Relaxed structures from a DFT study of Te on Si's site at the extrinsic stacking fault on (111) in Si (Fd-3m)

They can include metastable forms, forms that only their symmetry keeps from distorting, and reference structures, such as a clean host or a free molecule. Many lattices were held, and may come from another functional. Learned potentials proposed many of the starting structures, and made any amorphous part.

A periodic cell with the fault and a point defect at one site (239 Si and 1 Te atoms), relaxed in r2SCAN:
240
Lattice="11.54 -6.6626 0 0 13.3252 0 0 0 31.4439" pbc="T T T"
Si 9.618 -3.334 2.337
Si 3.849 -0.002 2.336
Si 7.695 -0.003 2.338
Si 1.926 3.329 2.336
Si 5.774 3.33 2.333
Si 9.618 3.328 2.336
Si 0.002 6.656 2.333
Si 3.848 6.66 2.338
Si 7.694 6.66 2.337
Si 1.925 9.99 2.336
Si 5.769 9.993 2.333
Si 0.002 13.323 2.341
Si 5.772 -1.113 3.121
Si 9.619 -1.114 3.121
Si 0.002 2.22 3.122
Si 3.852 2.22 3.113
Si 7.695 2.219 3.121
Si 1.925 5.549 3.121
Si 5.772 5.549 3.121
Si 9.617 5.549 3.122
Si 0.002 8.876 3.113
Si 3.848 8.881 3.121
Si 7.691 8.883 3.114
Si 1.927 12.211 3.122
Si 5.771 -1.113 5.477
Si 9.617 -1.114 5.476
Si 0.001 2.222 5.478
Si 3.859 2.224 5.464
Si 7.694 2.217 5.476
Si 1.925 5.549 5.476
Si 5.77 5.549 5.476
Si 9.614 5.547 5.478
Si 0.002 8.867 5.464
Si 3.847 8.88 5.476
Si 7.683 8.888 5.465
Si 1.928 12.209 5.478
Si 1.934 1.113 6.24
Si 9.608 7.776 6.241
Si 0.001 11.09 6.24
Si 7.693 -2.222 6.259
Si 5.773 1.108 6.259
Si 9.617 1.106 6.259
Si 0.001 4.442 6.262
Si 3.849 4.44 6.259
Si 7.691 4.437 6.262
Si 1.926 7.768 6.258
Si 5.769 7.77 6.259
Si 3.851 11.099 6.262
Si 7.687 -2.219 8.614
Si 1.964 1.131 8.591
Si 5.775 1.109 8.614
Si 9.614 1.101 8.613
Si -0.001 4.447 8.617
Si 3.85 4.442 8.614
Si 7.685 4.434 8.616
Si 1.925 7.763 8.613
Si 5.763 7.771 8.614
Si 9.575 7.794 8.593
Si 0 11.053 8.592
Si 3.853 11.097 8.617
Si -0.001 13.321 9.132
Si 9.613 -3.321 9.399
Si 3.858 -0.008 9.398
Si 7.691 -0.003 9.404
Si 1.924 3.34 9.398
Si 5.764 3.324 9.408
Si 9.606 3.319 9.398
Si -0.001 6.666 9.407
Si 3.845 6.658 9.404
Si 7.68 6.654 9.398
Si 1.933 9.981 9.398
Si 5.775 9.987 9.407
Si 9.566 -3.289 11.749
Si 3.901 0.012 11.748
Si 9.599 3.268 11.748
Si 1.963 3.369 11.749
Si 7.632 6.676 11.748
Si 1.937 9.926 11.749
Te 0.002 -0.001 11.777
Si 7.691 -0.002 11.757
Si 11.536 -0.011 11.761
Si 5.773 3.33 11.763
Si 3.847 6.659 11.757
Si 5.76 9.993 11.761
Si 11.532 -4.131 12.647
Si 5.786 -1.119 12.553
Si 9.607 -1.09 12.556
Si 3.85 2.221 12.559
Si 7.677 2.202 12.555
Si 11.535 2.205 12.559
Si 9.354 5.399 12.642
Si 5.748 5.544 12.555
Si 1.926 5.568 12.553
Si 3.861 8.862 12.556
Si 7.679 8.884 12.558
Si 2.188 12.05 12.646
Si 5.768 -1.113 14.924
Si 9.612 -1.11 14.924
Si 3.845 2.219 14.93
Si 7.69 2.214 14.924
Si 11.535 2.213 14.93
Si 1.921 5.55 14.923
Si 5.765 5.55 14.924
Si 3.845 8.877 14.924
Si 7.686 8.881 14.93
Si 11.536 -4.408 14.967
Si 9.583 5.531 14.967
Si 1.951 12.192 14.967
Si 9.598 -3.322 15.726
Si 3.86 0.003 15.727
Si 7.69 -0.003 15.713
Si 11.537 -0.009 15.711
Si 1.934 3.339 15.727
Si 5.771 3.33 15.71
Si 9.611 3.31 15.726
Si 3.844 6.659 15.713
Si 7.673 6.666 15.727
Si 11.538 6.66 15.68
Si 1.923 9.971 15.726
Si 5.762 9.993 15.711
Si 9.61 -3.329 18.074
Si 3.852 0.002 18.075
Si 7.693 -0.001 18.066
Si 1.929 3.333 18.075
Si 5.77 3.33 18.064
Si 9.616 3.323 18.075
Si 0 6.66 18.064
Si 3.846 6.661 18.065
Si 7.687 6.664 18.075
Si 1.923 9.985 18.074
Si 5.769 9.993 18.064
Si 0 13.324 18.05
Si 1.922 1.108 18.848
Si 9.618 7.771 18.847
Si 0 11.105 18.847
Si 7.688 -2.219 18.857
Si 5.775 1.112 18.857
Si 9.616 1.103 18.857
Si -0.001 4.441 18.853
Si 3.851 4.443 18.857
Si 7.692 4.44 18.853
Si 1.923 7.766 18.858
Si 5.764 7.774 18.857
Si 3.846 11.102 18.853
Si 9.618 -5.554 21.222
Si 3.847 -2.222 21.226
Si 7.692 -2.221 21.229
Si 1.923 1.109 21.222
Si 5.772 1.111 21.229
Si 9.618 1.108 21.229
Si 0 4.441 21.226
Si 3.849 4.442 21.229
Si 7.693 4.441 21.226
Si 1.924 7.77 21.229
Si 5.769 7.774 21.228
Si 0.001 11.105 21.222
Si 5.77 -3.331 22.016
Si 9.617 -3.333 22.012
Si 0.001 -0.001 22.012
Si 3.847 0 22.012
Si 7.694 -0.001 22.017
Si 1.924 3.33 22.012
Si 5.771 3.331 22.016
Si 9.618 3.331 22.012
Si 0.001 6.661 22.016
Si 3.847 6.662 22.017
Si 7.694 6.663 22.011
Si 1.923 9.993 22.012
Si 5.771 -3.332 24.368
Si 9.618 -3.333 24.365
Si 0.001 -0.001 24.365
Si 3.847 -0.001 24.365
Si 7.695 -0.001 24.369
Si 1.924 3.33 24.365
Si 5.771 3.331 24.368
Si 9.618 3.331 24.365
Si 0.001 6.661 24.368
Si 3.848 6.662 24.368
Si 7.695 6.662 24.365
Si 1.924 9.993 24.365
Si 7.695 -4.443 25.149
Si 1.924 -1.111 25.148
Si 5.771 -1.111 25.15
Si 9.618 -1.112 25.15
Si 0.001 2.22 25.148
Si 3.848 2.22 25.149
Si 7.695 2.221 25.15
Si 1.925 5.551 25.15
Si 5.772 5.552 25.15
Si 9.618 5.552 25.148
Si 0.001 8.883 25.149
Si 3.847 8.883 25.15
Si 7.696 -4.443 27.504
Si 1.924 -1.112 27.503
Si 5.771 -1.112 27.504
Si 9.618 -1.112 27.504
Si 0.002 2.219 27.503
Si 3.848 2.219 27.504
Si 7.695 2.219 27.504
Si 1.925 5.55 27.504
Si 5.772 5.551 27.504
Si 9.619 5.551 27.503
Si 0.002 8.882 27.504
Si 3.848 8.882 27.504
Si 9.619 -5.554 28.288
Si 3.848 -2.222 28.286
Si 7.695 -2.222 28.287
Si 1.925 1.109 28.288
Si 5.772 1.109 28.287
Si 9.619 1.109 28.288
Si 0.002 4.44 28.286
Si 3.849 4.44 28.287
Si 7.696 4.441 28.286
Si 1.925 7.772 28.287
Si 5.772 7.772 28.288
Si 0.002 11.103 28.288
Si 9.619 -5.554 30.643
Si 3.848 -2.222 30.64
Si 7.695 -2.223 30.642
Si 1.925 1.108 30.643
Si 5.772 1.108 30.642
Si 9.619 1.108 30.642
Si 0.002 4.438 30.64
Si 3.849 4.44 30.642
Si 7.697 4.44 30.64
Si 1.926 7.771 30.642
Si 5.772 7.771 30.642
Si 0.002 11.102 30.643
Si 5.771 -3.332 31.423
Si 9.619 -3.333 31.426
Si 0.002 -0.002 31.429
Si 3.848 -0.002 31.425
Si 7.695 -0.002 31.427
Si 1.925 3.329 31.426
Si 5.774 3.33 31.423
Si 9.619 3.329 31.426
Si 0.003 6.659 31.423
Si 3.849 6.661 31.427
Si 7.696 6.66 31.426
Si 1.926 9.992 31.426

A periodic cell with the fault and a point defect at one site (239 Si and 1 Te atoms), relaxed in r2SCAN:
240
Lattice="11.54 -6.6626 0 0 13.3252 0 0 0 31.4439" pbc="T T T"
Si 3.85 -0.294 2.239
Si 1.67 3.481 2.239
Si 6.023 3.477 2.238
Si 9.599 -3.325 2.334
Si 7.704 -0.005 2.332
Si 11.523 0.014 2.331
Si 9.635 3.337 2.331
Si 3.847 6.675 2.332
Si 7.707 6.675 2.331
Si 11.531 6.658 2.332
Si 1.92 9.975 2.334
Si 5.774 9.972 2.331
Si 11.485 -4.461 3.138
Si 5.815 -1.151 3.138
Si 9.622 -1.113 3.126
Te 3.846 2.221 3.118
Si 7.748 2.201 3.138
Si 11.538 2.22 3.128
Si 9.612 5.549 3.125
Si 1.911 5.612 3.138
Si 5.78 5.609 3.138
Si 3.847 8.889 3.126
Si 7.692 8.882 3.128
Si 1.88 12.177 3.138
Si 11.525 -4.44 5.489
Si 5.769 -1.125 5.488
Si 9.608 -1.11 5.48
Si 7.7 2.223 5.489
Si 11.537 2.22 5.482
Si 1.91 5.559 5.488
Si 5.775 5.557 5.489
Si 9.617 5.552 5.481
Si 3.843 8.876 5.48
Si 7.691 8.881 5.482
Si 1.918 12.201 5.489
Si 3.84 2.217 5.769
Si 7.695 -2.228 6.271
Si 11.53 -2.22 6.271
Si 1.875 1.083 6.298
Si 5.807 1.083 6.296
Si 9.618 1.107 6.271
Si 7.695 4.443 6.272
Si 11.532 4.435 6.271
Si 3.842 4.488 6.296
Si 1.918 7.778 6.271
Si 5.768 7.776 6.271
Si 9.607 7.769 6.271
Si 3.843 11.095 6.271
Si 7.689 -2.226 8.626
Si 11.532 -2.222 8.625
Si 1.908 1.101 8.649
Si 5.774 1.101 8.648
Si 9.613 1.107 8.626
Si 3.84 4.45 8.648
Si 7.69 4.44 8.626
Si 11.533 4.437 8.627
Si 1.917 7.772 8.626
Si 5.766 7.772 8.626
Si 9.609 7.77 8.627
Si 3.842 11.098 8.625
Si 9.611 -3.335 9.409
Si 3.841 -0.008 9.409
Si 7.7 -0.011 9.42
Si 11.535 -0.002 9.409
Si 1.914 3.331 9.409
Si 5.768 3.33 9.408
Si 9.611 3.328 9.409
Si 3.84 6.674 9.42
Si 7.687 6.66 9.409
Si 11.522 6.652 9.422
Si 1.917 9.991 9.409
Si 5.766 9.991 9.409
Si 9.611 -3.335 11.762
Si 3.841 -0.005 11.763
Si 7.692 -0.006 11.769
Si 11.534 -0.003 11.762
Si 1.916 3.329 11.763
Si 5.765 3.329 11.762
Si 9.611 3.328 11.762
Si 3.841 6.664 11.769
Si 7.687 6.659 11.762
Si 11.53 6.657 11.77
Si 1.917 9.991 11.762
Si 5.765 9.99 11.762
Si 11.534 -4.446 12.549
Si 5.766 -1.115 12.549
Si 3.841 2.218 12.546
Si 7.689 2.217 12.549
Si 11.534 2.218 12.549
Si 5.764 5.55 12.549
Si 1.918 5.55 12.549
Si 7.688 8.88 12.549
Si 1.917 12.211 12.549
Si 9.614 -1.115 12.552
Si 9.608 5.547 12.553
Si 3.841 8.884 12.552
Si 11.536 -4.444 14.922
Si 5.766 -1.114 14.922
Si 9.614 -1.114 14.924
Si 3.842 2.218 14.92
Si 7.689 2.218 14.922
Si 11.536 2.218 14.921
Si 1.919 5.55 14.922
Si 5.766 5.55 14.922
Si 9.611 5.549 14.924
Si 3.842 8.883 14.924
Si 7.689 8.881 14.921
Si 1.919 12.212 14.922
Si 9.613 -3.335 15.709
Si 3.843 -0.002 15.708
Si 7.689 -0.003 15.708
Si 11.536 -0.002 15.709
Si 1.92 3.329 15.708
Si 5.766 3.329 15.707
Si 9.612 3.328 15.709
Si 3.842 6.66 15.708
Si 7.688 6.66 15.709
Si 11.536 6.66 15.708
Si 1.919 9.992 15.709
Si 5.766 9.992 15.709
Si 9.615 -3.333 18.06
Si 3.845 -0.001 18.058
Si 7.692 -0.001 18.059
Si 11.539 -0.001 18.06
Si 1.922 3.33 18.058
Si 5.768 3.33 18.058
Si 9.615 3.33 18.06
Si 3.845 6.661 18.059
Si 7.691 6.661 18.06
Si 11.538 6.661 18.059
Si 1.921 9.993 18.06
Si 5.769 9.993 18.06
Si 7.692 -2.222 18.845
Si 11.538 -2.222 18.845
Si 1.922 1.11 18.844
Si 5.768 1.109 18.844
Si 9.615 1.109 18.845
Si 3.845 4.44 18.844
Si 7.691 4.44 18.845
Si 11.538 4.441 18.845
Si 1.922 7.772 18.845
Si 5.768 7.772 18.845
Si 9.615 7.772 18.845
Si 3.845 11.103 18.845
Si 9.617 -5.552 21.217
Si 3.847 -2.221 21.218
Si 7.694 -2.221 21.218
Si 1.924 1.111 21.217
Si 5.77 1.111 21.217
Si 9.617 1.11 21.217
Si 0.001 4.442 21.218
Si 3.847 4.441 21.216
Si 7.694 4.442 21.218
Si 1.924 7.773 21.218
Si 5.77 7.773 21.217
Si 0.001 11.104 21.217
Si 5.771 -3.331 22.005
Si 9.617 -3.331 22.005
Si 0.002 0.001 22.002
Si 3.847 0.001 22.005
Si 7.693 0.001 22.002
Si 1.924 3.331 22.005
Si 5.77 3.331 22.005
Si 9.618 3.331 22.005
Si 0.001 6.663 22.005
Si 3.847 6.662 22.002
Si 7.694 6.663 22.005
Si 1.924 9.994 22.005
Si 5.772 -3.331 24.357
Si 9.618 -3.331 24.358
Si 0.004 0.002 24.353
Si 3.848 0.002 24.358
Si 7.693 0.002 24.353
Si 1.926 3.332 24.358
Si 5.772 3.332 24.358
Si 9.619 3.333 24.357
Si 0.001 6.664 24.357
Si 3.849 6.661 24.353
Si 7.696 6.664 24.357
Si 1.925 9.995 24.357
Si 7.695 -4.441 25.141
Si 1.925 -1.109 25.14
Si 5.772 -1.109 25.139
Si 9.615 -1.108 25.136
Si 0.002 2.222 25.14
Si 3.849 2.222 25.142
Si 7.695 2.222 25.139
Si 1.925 5.553 25.139
Si 5.772 5.553 25.139
Si 9.622 5.555 25.136
Si 0.002 8.884 25.141
Si 3.848 8.881 25.136
Si 7.696 -4.44 27.496
Si 1.926 -1.111 27.493
Si 5.774 -1.111 27.493
Si 9.612 -1.105 27.487
Si 0.001 2.223 27.493
Si 3.849 2.222 27.499
Si 7.698 2.223 27.493
Si 1.925 5.555 27.493
Si 5.774 5.555 27.493
Si 9.626 5.558 27.488
Si 0.002 8.885 27.496
Si 3.849 8.877 27.487
Si 9.62 -5.55 28.279
Si 7.696 -2.22 28.279
Si 11.535 -2.214 28.263
Si 1.925 1.111 28.277
Si 5.774 1.111 28.275
Si 9.619 1.112 28.279
Si 3.849 4.445 28.275
Si 7.704 4.448 28.264
Si 1.926 7.774 28.279
Si 5.773 7.774 28.279
Si 0.003 11.106 28.279
Si 3.85 11.097 28.263
Si 9.615 -5.551 30.634
Si 7.697 -2.223 30.634
Si 11.525 -2.21 30.618
Si 1.917 1.107 30.632
Si 5.78 1.107 30.63
Si 9.622 1.112 30.634
Si 3.848 4.453 30.63
Si 7.713 4.453 30.618
Si 1.923 7.777 30.634
Si 5.774 7.777 30.634
Si 0.001 11.102 30.634
Si 3.849 11.086 30.618
Si 5.774 -3.33 31.421
Si 9.618 -3.332 31.423
Si 3.848 -0.014 31.369
Si 7.702 -0.003 31.42
Si 1.912 3.34 31.369
Si 5.785 3.34 31.367
Si 9.619 3.33 31.421
Si 0.003 6.665 31.421
Si 3.848 6.672 31.42
Si 7.694 6.665 31.421
Si 11.534 6.659 31.421
Si 1.923 9.996 31.423

A periodic cell with the fault and a point defect at one site (239 Si and 1 Te atoms), relaxed in r2SCAN:
240
Lattice="11.54 -6.6626 0 0 13.3252 0 0 0 31.4439" pbc="T T T"
Si 9.606 -3.272 -0.002
Si 3.904 -0.02 -0.002
Si 9.577 3.294 -0.002
Si 1.936 3.387 -0.002
Si 7.642 6.644 -0.002
Si 1.971 9.953 -0.002
Si 9.607 -3.325 2.349
Si 3.857 0.003 2.349
Si 7.693 -0.001 2.343
Si 1.932 3.336 2.349
Si 5.775 3.332 2.341
Si 9.614 3.317 2.35
Si -0.001 6.654 2.341
Si 3.847 6.66 2.343
Si 7.682 6.665 2.349
Si 1.925 9.979 2.349
Si 5.764 9.994 2.341
Si 11.538 6.659 2.632
Si 5.774 -1.114 3.131
Si 9.614 -1.106 3.131
Si 3.853 2.222 3.132
Si 7.688 2.214 3.132
Si 11.538 2.211 3.131
Si 5.764 5.548 3.132
Si 1.925 5.555 3.131
Si 3.851 8.876 3.132
Si 7.686 8.884 3.131
Si 11.539 -4.396 3.156
Si 9.572 5.525 3.158
Si 1.965 12.187 3.156
Si 11.538 -4.433 5.507
Si 5.77 -1.114 5.486
Si 9.613 -1.111 5.487
Si 3.848 2.22 5.485
Si 7.69 2.216 5.487
Si 11.538 2.214 5.485
Si 5.766 5.549 5.487
Si 9.605 5.543 5.508
Si 1.922 5.551 5.486
Si 3.846 8.879 5.487
Si 7.689 8.882 5.485
Si 1.931 12.206 5.507
Si 7.692 -2.223 6.269
Si 11.537 -2.209 6.281
Si 1.925 1.11 6.268
Si 5.768 1.107 6.269
Si 9.614 1.108 6.269
Si 3.844 4.439 6.269
Si 7.679 4.432 6.283
Si 11.539 4.434 6.269
Si 1.922 7.771 6.269
Si 5.768 7.77 6.269
Si 9.611 7.773 6.268
Si 3.857 11.094 6.282
Si 7.692 -2.223 8.624
Si 11.538 -2.219 8.632
Si 1.923 1.108 8.624
Si 5.768 1.108 8.624
Si 9.615 1.108 8.624
Si 3.845 4.439 8.624
Si 7.687 4.437 8.633
Si 11.539 4.438 8.624
Si 1.922 7.771 8.624
Si 5.768 7.77 8.623
Si 9.614 7.771 8.624
Si 3.849 11.099 8.632
Si 9.615 -3.333 9.408
Si 3.846 -0.003 9.408
Si 7.692 -0.002 9.407
Si 11.539 0.001 9.411
Si 1.922 3.329 9.408
Si 5.765 3.327 9.411
Si 9.615 3.329 9.408
Si 3.845 6.66 9.407
Si 7.691 6.66 9.408
Si 11.538 6.66 9.405
Si 1.923 9.991 9.408
Si 5.772 9.989 9.411
Si 9.616 -3.334 11.76
Si 3.846 -0.002 11.76
Si 7.693 -0.002 11.759
Si 1.923 3.329 11.76
Si 5.768 3.328 11.762
Si 9.616 3.329 11.76
Si -0.001 6.662 11.762
Si 3.846 6.66 11.759
Si 7.693 6.661 11.76
Si 1.922 9.991 11.76
Si 5.771 9.991 11.762
Si -0.001 13.323 11.758
Si 5.77 -1.113 12.546
Si 9.616 -1.112 12.546
Si 0 2.218 12.546
Si 3.845 2.218 12.548
Si 7.693 2.219 12.546
Si 1.923 5.55 12.546
Si 5.77 5.55 12.546
Si 9.617 5.55 12.545
Si -0.001 8.882 12.548
Si 3.846 8.881 12.546
Si 7.694 8.881 12.548
Si 1.923 12.213 12.546
Si 7.695 -4.443 14.919
Si 1.924 -1.112 14.919
Si 5.771 -1.112 14.919
Si 9.618 -1.112 14.919
Si 0.001 2.219 14.918
Si 3.847 2.219 14.92
Si 7.695 2.22 14.919
Si 1.924 5.551 14.919
Si 5.771 5.551 14.919
Si 9.618 5.551 14.918
Si 0.001 8.882 14.919
Si 3.848 8.882 14.919
Si 5.771 -3.333 15.705
Si 9.618 -3.333 15.705
Si 0.001 -0.001 15.706
Si 3.848 -0.001 15.705
Si 7.694 -0.001 15.705
Si 1.924 3.33 15.705
Si 5.771 3.33 15.705
Si 9.618 3.33 15.705
Si 0.001 6.661 15.705
Si 3.848 6.661 15.705
Si 7.695 6.661 15.705
Si 1.924 9.993 15.705
Si 5.773 -3.331 18.056
Si 9.62 -3.331 18.055
Si 0.003 0 18.057
Si 3.85 0 18.056
Si 7.697 0 18.056
Si 1.927 3.331 18.056
Si 5.773 3.331 18.056
Si 9.621 3.331 18.056
Si 0.003 6.663 18.056
Si 3.85 6.662 18.056
Si 7.697 6.663 18.055
Si 1.926 9.994 18.056
Si 9.62 -5.552 18.843
Si 3.849 -2.221 18.84
Si 7.697 -2.22 18.842
Si 1.926 1.11 18.843
Si 5.774 1.11 18.842
Si 9.62 1.111 18.842
Si 0.003 4.441 18.84
Si 3.85 4.442 18.842
Si 7.697 4.442 18.84
Si 1.927 7.773 18.842
Si 5.773 7.773 18.842
Si 0.004 11.105 18.843
Si 9.622 -5.551 21.216
Si 3.85 -2.219 21.212
Si 7.698 -2.22 21.215
Si 1.928 1.111 21.216
Si 5.776 1.111 21.215
Si 9.622 1.111 21.215
Si 0.005 4.44 21.211
Si 3.852 4.443 21.215
Si 7.7 4.444 21.211
Si 1.929 7.774 21.215
Si 5.774 7.774 21.215
Si 0.005 11.106 21.216
Si 5.772 -3.329 21.998
Si 9.622 -3.33 22.001
Si 0.005 0.001 22.004
Si 3.852 0.001 22.002
Si 7.699 0.001 22.003
Si 1.929 3.332 22.001
Si 5.778 3.334 21.997
Si 9.622 3.333 22.001
Si 0.005 6.66 21.997
Si 3.852 6.663 22.003
Si 7.698 6.664 22.001
Si 1.929 9.995 22.002
Si 5.769 -3.327 24.347
Si 5.783 3.337 24.348
Si 0.005 6.656 24.347
Si 9.621 -3.328 24.353
Si 0.005 0.001 24.359
Si 3.854 0.002 24.354
Si 7.699 0.001 24.356
Si 1.93 3.334 24.353
Si 9.622 3.33 24.353
Si 3.853 6.664 24.356
Si 7.697 6.665 24.353
Si 1.93 9.993 24.354
Si 7.691 -4.435 25.123
Si 1.931 -1.11 25.136
Si 5.776 -1.109 25.139
Si 9.622 -1.11 25.139
Si 0.006 2.224 25.136
Si 3.86 2.227 25.123
Si 7.699 2.222 25.139
Si 1.929 5.553 25.139
Si 5.776 5.554 25.139
Si 9.621 5.552 25.137
Si 0.006 8.876 25.123
Si 3.852 8.885 25.139
Si 7.681 -4.431 27.478
Si 1.937 -1.115 27.491
Si 5.778 -1.109 27.494
Si 9.618 -1.107 27.494
Si 0.005 2.232 27.491
Si 3.869 2.232 27.477
Si 7.697 2.218 27.494
Si 9.613 5.548 27.492
Si 1.93 5.556 27.494
Si 5.771 5.554 27.494
Si 0.005 8.864 27.478
Si 3.853 8.881 27.494
Si 9.608 -5.544 28.228
Si 1.942 1.119 28.228
Si 0.005 11.089 28.229
Si 3.859 -2.224 28.28
Si 7.699 -2.219 28.281
Si 5.775 1.109 28.281
Si 9.619 1.112 28.283
Si 3.85 4.444 28.281
Si 7.691 4.438 28.28
Si 0.005 4.451 28.28
Si 1.93 7.774 28.281
Si 5.774 7.772 28.283
Si 9.364 -5.401 30.541
Si 2.176 1.254 30.543
Si 0.007 10.812 30.543
Si 3.86 -2.226 30.636
Si 7.679 -2.207 30.635
Si 5.791 1.116 30.635
Si 9.617 1.092 30.638
Si 7.688 4.437 30.635
Si 0.003 4.453 30.635
Si 3.863 4.454 30.635
Si 1.929 7.751 30.634
Si 5.755 7.779 30.638
Si 5.778 -3.334 31.431
Te 0.001 0 31.422
Si 7.695 0 31.433
Si 5.768 3.329 31.429
Si 0.003 6.668 31.431
Si 3.848 6.661 31.433
